Relaxed crystal structures

La2SiO4 (R-3m), relaxed in r2SCAN:
{"group": "R-3m", "cell": {"a": 5.368, "c": 26.297}, "sites": [["La", "6c", 0, 0, 0.1195], ["La", "6c", 0, 0, 0.2958], ["Si", "6c", 0, 0, 0.4175], ["O", "6c", 0, 0, 0.2096], ["O", "18h", 0.1571, 0.8429, 0.6153]]}

La2SiO4 (P1), relaxed in r2SCAN:
{"group": "P1", "cell": {"a": 9.207, "b": 7.499, "c": 7.058, "alpha": 88.95, "beta": 109.35, "gamma": 91.63}, "sites": [["La", "1a", 0.115, 0.146, 0.416], ["La", "1a", 0.8871, 0.6267, 0.1064], ["La", "1a", 0.8729, 0.8279, 0.6042], ["La", "1a", 0.1054, 0.33, 0.8969], ["La", "1a", 0.4919, 0.5974, 0.2335], ["La", "1a", 0.4757, 0.0993, 0.272], ["La", "1a", 0.5004, 0.3488, 0.7737], ["La", "1a", 0.4921, 0.8456, 0.7424], ["Si", "1a", 0.2236, 0.5453, 0.4773], ["Si", "1a", 0.8016, 0.0562, 0.0608], ["Si", "1a", 0.7916, 0.4056, 0.5444], ["Si", "1a", 0.1889, 0.9014, 0.9621], ["O", "1a", 0.7906, 0.9185, 0.8778], ["O", "1a", 0.7867, 0.5619, 0.3775], ["O", "1a", 0.1922, 0.0529, 0.1298], ["O", "1a", 0.879, 0.9341, 0.2656], ["O", "1a", 0.8468, 0.5119, 0.7575], ["O", "1a", 0.1249, 0.014, 0.7502], ["O", "1a", 0.6225, 0.1034, 1.0256], ["O", "1a", 0.6109, 0.343, 0.4863], ["O", "1a", 0.3693, 0.8491, 0.017], ["O", "1a", 0.9088, 0.2361, 0.0762], ["O", "1a", 0.9048, 0.2418, 0.5621], ["O", "1a", 0.0783, 0.7285, 0.9458], ["O", "1a", 0.3729, 0.3445, 0.0266], ["O", "1a", 0.5965, 0.8426, 0.4635], ["O", "1a", 0.6073, 0.6059, 0.9676], ["O", "1a", 0.3845, 0.0988, 0.562]]}

La2SiO4 (P21), relaxed in r2SCAN:
{"group": "P2_1", "cell": {"a": 13.52, "b": 4.036, "c": 13.359, "beta": 68.05}, "sites": [["La", "2a", 0.5766, 0.5208, 0.8596], ["La", "2a", 0.8823, 0.5007, 0.8485], ["La", "2a", 0.2023, 0.5029, 0.8468], ["La", "2a", 0.8091, 0.0076, 0.6481], ["La", "2a", 0.1234, 0, 0.6568], ["La", "2a", 0.4298, 0.0291, 0.6373], ["O", "2a", 0.7585, 0.4777, 0.7542], ["O", "2a", 0.9246, -0.0043, 0.7337], ["O", "2a", 0.084, 0.4979, 0.742], ["O", "2a", 0.2551, -0.0214, 0.7371], ["Si", "2a", 0.0031, -0.0003, 0.9513], ["Si", "2a", 0.3548, 0.1757, 0.9432], ["O", "2a", 0.2484, -0.0292, 0.9541], ["O", "2a", 0.4664, -0.0113, 0.9346], ["O", "2a", 0.3944, 0.3847, 0.8276], ["O", "2a", 0.3246, 0.377, 0.0571], ["Si", "2a", 0.6512, 0.6881, 0.557], ["O", "2a", 0.7625, 0.494, 0.5417], ["O", "2a", 0.5392, 0.4968, 0.5681], ["O", "2a", 0.6157, 0.8906, 0.6734], ["O", "2a", 0.6738, 0.8978, 0.4467]]}

La2SiO4 (Pc), relaxed in r2SCAN:
{"group": "Pc", "cell": {"a": 18.226, "b": 7.566, "c": 7.038, "beta": 109.44}, "sites": [["La", "2a", 0.0575, 0.9224, 0.41], ["La", "2a", 0.5485, 0.9053, 0.4216], ["La", "2a", 0.2332, 0.378, 0.2362], ["La", "2a", 0.7536, 0.3763, 0.2529], ["La", "2a", 0.4358, 0.5902, 0.6079], ["La", "2a", 0.948, 0.5988, 0.6179], ["La", "2a", 0.2464, 0.127, 0.7803], ["La", "2a", 0.7426, 0.1235, 0.7883], ["Si", "2a", 0.1028, 0.3207, 0.4848], ["Si", "2a", 0.5958, 0.3261, 0.4745], ["Si", "2a", 0.3909, 0.1794, 0.5491], ["Si", "2a", 0.9028, 0.1768, 0.5641], ["O", "2a", 0.5986, 0.1792, 0.65], ["O", "2a", 0.5614, 0.2116, 0.2658], ["O", "2a", 0.6878, 0.3783, 0.5249], ["O", "2a", 0.5419, 0.4965, 0.4613], ["O", "2a", 0.3899, 0.3263, 0.3785], ["O", "2a", 0.4237, 0.2862, 0.7638], ["O", "2a", 0.299, 0.1315, 0.4981], ["O", "2a", 0.4441, 1.0073, 0.5617], ["O", "2a", 0.8967, 0.3231, 0.3868], ["O", "2a", 0.94, 0.2923, 0.7733], ["O", "2a", 0.812, 0.1207, 0.5213], ["O", "2a", 0.9566, 1.0025, 0.5772], ["O", "2a", 0.188, 0.1176, 0.0487], ["O", "2a", 0.6913, 0.1232, 0.0666], ["O", "2a", 0.2924, 0.3898, 0.9677], ["O", "2a", 0.8063, 0.3751, 0.9741]]}

La2SiO4 (Pm), relaxed in r2SCAN:
{"group": "Pm", "cell": {"a": 12.98, "b": 5.425, "c": 6.987, "beta": 116.69}, "sites": [["La", "1a", 0.158, 0, 0.11], ["La", "1a", 0.8205, 0, 0.9471], ["La", "1a", 0.5355, 0, 0.3169], ["La", "1a", 0.437, 0, 0.7191], ["La", "1b", 0.6456, 0.5, 0.0888], ["La", "1b", 0.3206, 0.5, 0.9318], ["La", "1b", 0.0289, 0.5, 0.3127], ["La", "1b", 0.9289, 0.5, 0.7227], ["O", "2c", -0.0135, 0.2409, 0.0161], ["O", "2c", 0.4843, 0.2516, 0.0189], ["Si", "1a", 0.1661, 0, 0.6799], ["Si", "1a", 0.8179, 0, 0.3798], ["O", "1a", 0.8098, 0, 0.6043], ["O", "1a", 0.689, 0, 0.1758], ["O", "2c", 0.874, 0.2513, 0.3401], ["Si", "1b", 0.6536, 0.5, 0.6623], ["O", "1b", 0.6568, 0.5, 0.4342], ["O", "1b", 0.785, 0.5, 0.8607], ["O", "2c", 0.5992, 0.2508, 0.7089], ["Si", "1b", 0.3259, 0.5, 0.3775], ["O", "1b", 0.3569, 0.5, 0.6266], ["O", "1b", 0.1885, 0.5, 0.2106], ["O", "2c", 0.3717, 0.2505, 0.3087]]}

La2SiO4 (P21/c), relaxed in r2SCAN:
{"group": "P2_1/c", "cell": {"a": 9.677, "b": 7.701, "c": 6.818, "beta": 109.85}, "sites": [["La", "4e", 0.1079, 0.16, 0.3959], ["La", "4e", 0.5043, 0.6305, 0.2605], ["Si", "4e", 0.1957, 0.5685, 0.4635], ["O", "4e", 0.2251, 0.4125, 0.639], ["O", "4e", 0.1189, 0.4658, 0.2409], ["O", "4e", 0.36, 0.6464, 0.5036], ["O", "4e", 0.0777, 0.7132, 0.4715]]}

La2SiO4 (P1), relaxed in r2SCAN:
{"group": "P1", "cell": {"a": 7.921, "b": 7.079, "c": 11.127, "alpha": 90.78, "beta": 117.84, "gamma": 64}, "sites": [["La", "1a", 0.075, 0.219, 0.467], ["La", "1a", 0.957, 0.2659, 0.0446], ["La", "1a", 0.9582, 0.7692, 0.5494], ["La", "1a", 0.0941, 0.6953, 0.9722], ["La", "1a", 0.3469, 0.2529, 0.8474], ["La", "1a", 0.7294, 0.5059, 0.6749], ["La", "1a", 0.7184, 0.7714, 0.1757], ["La", "1a", 0.3443, 0.4178, 0.3406], ["Si", "1a", 0.6479, 0.2706, 0.1775], ["Si", "1a", 0.383, 0.8782, 0.3174], ["Si", "1a", 0.3856, 0.7469, 0.811], ["Si", "1a", 0.6722, 0.0765, 0.6922], ["O", "1a", 0.242, 0.8692, 0.1554], ["O", "1a", 0.24, 0.8921, 0.6494], ["O", "1a", 0.8293, 0.0877, 0.8507], ["O", "1a", 0.2464, 0.1302, 0.3222], ["O", "1a", 0.2358, 0.6443, 0.8123], ["O", "1a", 0.7709, 0.8207, 0.6928], ["O", "1a", 0.6216, 0.8346, 0.3528], ["O", "1a", 0.6177, 0.5481, 0.8439], ["O", "1a", 0.4221, 0.1943, 0.6556], ["O", "1a", 0.4123, 0.7045, 0.4295], ["O", "1a", 0.4273, 0.8914, 0.9257], ["O", "1a", 0.6896, 0.1935, 0.5749], ["O", "1a", 0.0597, 0.3855, 0.8957], ["O", "1a", 1.0014, 0.4275, 0.6198], ["O", "1a", 1.0046, 0.5731, 0.1207], ["O", "1a", 0.0499, 0.5586, 0.393]]}

La2SiO4 (P-1), relaxed in r2SCAN:
{"group": "P-1", "cell": {"a": 9.211, "b": 15.011, "c": 7.029, "alpha": 88.5, "beta": 109.42, "gamma": 92.19}, "sites": [["La", "2i", 0.1036, 0.3267, 0.9109], ["La", "2i", 0.14, 0.832, 0.8984], ["La", "2i", 0.4867, 0.0593, 0.733], ["La", "2i", 0.5061, 0.5647, 0.7262], ["La", "2i", 0.1012, 0.4162, 0.4042], ["La", "2i", 0.1137, 0.941, 0.3688], ["La", "2i", 0.4903, 0.182, 0.2395], ["La", "2i", 0.5253, 0.6903, 0.2318], ["Si", "2i", 0.225, 0.0323, 0.9817], ["Si", "2i", 0.2059, 0.5374, 0.9604], ["Si", "2i", 0.1814, 0.2022, 0.4576], ["Si", "2i", 0.2055, 0.7222, 0.4453], ["O", "2i", 0.2073, 0.4614, 0.1339], ["O", "2i", 0.137, 0.4833, 0.747], ["O", "2i", 0.3878, 0.5655, 0.0111], ["O", "2i", 0.1, 0.6215, 0.9476], ["O", "2i", 0.1879, 0.2764, 0.6295], ["O", "2i", 0.113, 0.2592, 0.2462], ["O", "2i", 0.3627, 0.1815, 0.506], ["O", "2i", 0.0729, 0.1121, 0.4402], ["O", "2i", 0.2163, 0.792, 0.6242], ["O", "2i", 0.1302, 0.7816, 0.235], ["O", "2i", 0.3836, 0.6933, 0.4881], ["O", "2i", 0.0954, 0.6351, 0.4341], ["O", "2i", 0.3824, 0.4345, 0.5437], ["O", "2i", 0.3819, 0.9357, 0.5128], ["O", "2i", 0.3801, 0.3121, 0.0558], ["O", "2i", 0.4098, 0.8152, 0.0438]]}

La2SiO4 (P-1), relaxed in r2SCAN:
{"group": "P-1", "cell": {"a": 9.217, "b": 7.45, "c": 14.138, "alpha": 89.06, "beta": 109.46, "gamma": 91.69}, "sites": [["La", "2i", 0.1111, 0.654, 0.4507], ["La", "2i", 0.1325, 0.6601, 0.9559], ["La", "2i", 0.5051, 0.1236, 0.3656], ["La", "2i", 0.4877, 0.1256, 0.8643], ["La", "2i", 0.104, 0.8677, 0.196], ["La", "2i", 0.1122, 0.8405, 0.6978], ["La", "2i", 0.4968, 0.3647, 0.1143], ["La", "2i", 0.5231, 0.3795, 0.6215], ["Si", "2i", 0.2277, 0.0636, 0.9872], ["Si", "2i", 0.206, 0.0813, 0.4784], ["Si", "2i", 0.1836, 0.4219, 0.2211], ["Si", "2i", 0.2045, 0.4213, 0.7297], ["O", "2i", 0.2059, 0.9263, 0.5622], ["O", "2i", 0.1455, 0.9728, 0.3719], ["O", "2i", 0.3885, 0.1366, 0.5082], ["O", "2i", 0.0966, 0.2482, 0.4718], ["O", "2i", 0.1889, 0.5649, 0.3096], ["O", "2i", 0.1166, 0.5444, 0.118], ["O", "2i", 0.3635, 0.3666, 0.2491], ["O", "2i", 0.0723, 0.2443, 0.2101], ["O", "2i", 0.21, 0.5687, 0.8164], ["O", "2i", 0.1308, 0.537, 0.6255], ["O", "2i", 0.3852, 0.3803, 0.7489], ["O", "2i", 0.1005, 0.2402, 0.723], ["O", "2i", 0.3785, 0.8725, 0.2646], ["O", "2i", 0.3849, 0.8665, 0.7639], ["O", "2i", 0.4011, 0.6274, 0.0271], ["O", "2i", 0.385, 0.6223, 0.5229]]}

La2SiO4 (P-1), relaxed in r2SCAN:
{"group": "P-1", "cell": {"a": 11.75, "b": 12.052, "c": 7.028, "alpha": 74.45, "beta": 104.48, "gamma": 101.61}, "sites": [["La", "2i", 0.3857, 0.2685, 0.9099], ["La", "2i", 0.8938, 0.7708, 0.9009], ["La", "2i", 0.3117, 0.8076, 0.7256], ["La", "2i", 0.8105, 0.3181, 0.735], ["La", "2i", 0.4678, 0.3609, 0.4069], ["La", "2i", 0.9984, 0.8862, 0.3757], ["La", "2i", 0.4375, 0.9375, 0.2318], ["La", "2i", 0.9441, 0.4281, 0.2404], ["Si", "2i", 0.1444, 0.9182, 0.9744], ["Si", "2i", 0.6383, 0.4391, 0.9621], ["Si", "2i", 0.3011, 0.1038, 0.4599], ["Si", "2i", 0.819, 0.6287, 0.4411], ["O", "2i", 0.5647, 0.3595, 0.1341], ["O", "2i", 0.5544, 0.4178, 0.7467], ["O", "2i", 0.757, 0.3755, 0.0169], ["O", "2i", 0.6697, 0.5765, 0.9503], ["O", "2i", 0.3771, 0.175, 0.6315], ["O", "2i", 0.3243, 0.1936, 0.2465], ["O", "2i", 0.3716, -0.008, 0.5088], ["O", "2i", 0.1573, 0.0681, 0.4396], ["O", "2i", 0.8951, 0.6941, 0.6203], ["O", "2i", 0.8401, 0.7266, 0.2333], ["O", "2i", 0.878, 0.5104, 0.4849], ["O", "2i", 0.6785, 0.5967, 0.4311], ["O", "2i", 0.6246, 0.241, 0.5488], ["O", "2i", 0.1286, 0.7447, 0.5142], ["O", "2i", 0.5194, 0.1218, 0.0432], ["O", "2i", 0.0039, 0.6136, 0.0532]]}

La2SiO4 (P-1), relaxed in r2SCAN:
{"group": "P-1", "cell": {"a": 13.691, "b": 7.436, "c": 7.076, "alpha": 90.55, "beta": 84.9, "gamma": 72.39}, "sites": [["La", "2i", 0.0712, 0.1168, 0.353], ["La", "2i", 0.0743, 0.3104, 0.8468], ["La", "2i", 0.3878, 0.4103, 0.9359], ["La", "2i", 0.3749, 0.6746, 0.4425], ["La", "2i", 0.3076, 0.9416, 1.0243], ["La", "2i", 0.325, 0.2066, 0.5154], ["Si", "2i", 0.1423, 0.5041, 0.3444], ["Si", "2i", 0.1371, 0.833, 0.8395], ["Si", "2i", 0.5098, -0.0437, 0.8421], ["O", "2i", 0.1375, 0.3615, 0.5221], ["O", "2i", 0.1262, -0.0165, 0.0217], ["O", "2i", 0.1021, 0.4023, 0.1737], ["O", "2i", 0.0925, 0.9796, 0.6736], ["O", "2i", 0.2655, 0.4872, 0.3124], ["O", "2i", 0.262, 0.7242, 0.7979], ["O", "2i", 0.0646, 0.7151, 0.3797], ["O", "2i", 0.0669, 0.6946, 0.8723], ["O", "2i", 0.2635, 0.2244, 0.8332], ["O", "2i", 0.2623, 0.9801, 0.353], ["O", "2i", 0.4203, 0.6417, 0.1165], ["O", "2i", 0.4333, 0.3932, 0.5993]]}

La2SiO4 (P21), relaxed in r2SCAN:
{"group": "P2_1", "cell": {"a": 18.344, "b": 7.64, "c": 7.03, "beta": 109.59}, "sites": [["La", "2a", 0.0558, 0.165, 0.1493], ["La", "2a", 0.5556, 0.1526, 0.1563], ["La", "2a", 0.2496, 0.6183, 0.9725], ["La", "2a", 0.7556, 0.6188, 0.9837], ["La", "2a", 0.059, 0.3529, 0.6373], ["La", "2a", 0.5566, 0.3341, 0.6562], ["La", "2a", 0.2454, 0.8636, 0.4758], ["La", "2a", 0.7486, 0.8659, 0.489], ["Si", "2a", 0.1093, 0.5613, 0.2069], ["Si", "2a", 0.6024, 0.5638, 0.2116], ["Si", "2a", 0.0976, 0.9341, 0.7053], ["Si", "2a", 0.6005, 0.9211, 0.7135], ["O", "2a", 0.6064, 0.4179, 0.3867], ["O", "2a", 0.5669, 0.4545, 0.9989], ["O", "2a", 0.693, 0.6157, 0.2557], ["O", "2a", 0.5484, 0.7313, 0.2037], ["O", "2a", 0.1021, 0.091, 0.8694], ["O", "2a", 0.0669, 0.0373, 0.4883], ["O", "2a", 0.1868, 0.8687, 0.7616], ["O", "2a", 0.0386, 0.7751, 0.6922], ["O", "2a", 0.6043, 0.0695, 0.8852], ["O", "2a", 0.5677, 0.0293, 0.5004], ["O", "2a", 0.6915, 0.8661, 0.7675], ["O", "2a", 0.5459, 0.7543, 0.7009], ["O", "2a", 0.1913, 0.3677, 0.7699], ["O", "2a", 0.7002, 0.3585, 0.7999], ["O", "2a", 0.1936, 0.1187, 0.2957], ["O", "2a", 0.6964, 0.1232, 0.3012]]}

La2SiO5 (C2/c), no spin, relaxed in r2SCAN:
{"group": "C2/c", "cell": {"a": 14.846, "b": 7.052, "c": 11.072, "beta": 121.6}, "sites": [["La", "8f", 0.5369, 0.7505, 0.4628], ["La", "8f", 0.1461, 0.3764, 0.8313], ["Si", "8f", 0.3213, 0.5847, 0.1874], ["O", "8f", 0.4036, 0.4857, 0.341], ["O", "8f", 0.3819, 0.7797, 0.1876], ["O", "8f", 0.2067, 0.63, 0.1648], ["O", "8f", 0.3087, 0.4448, 0.0614], ["O", "8f", 0.0167, 0.4109, 0.8947]]}

La2SiO4 (Cmcm), relaxed in r2SCAN:
{"group": "Cmcm", "cell": {"a": 5.736, "b": 20.122, "c": 3.964}, "sites": [["La", "4c", 0, 0.1068, 0.25], ["La", "4c", 0, 0.2938, 0.25], ["Si", "4c", 0, 0.4666, 0.25], ["O", "8g", 0.2373, 0.4201, 0.25], ["O", "8g", 0.2431, 0.1949, 0.25]]}
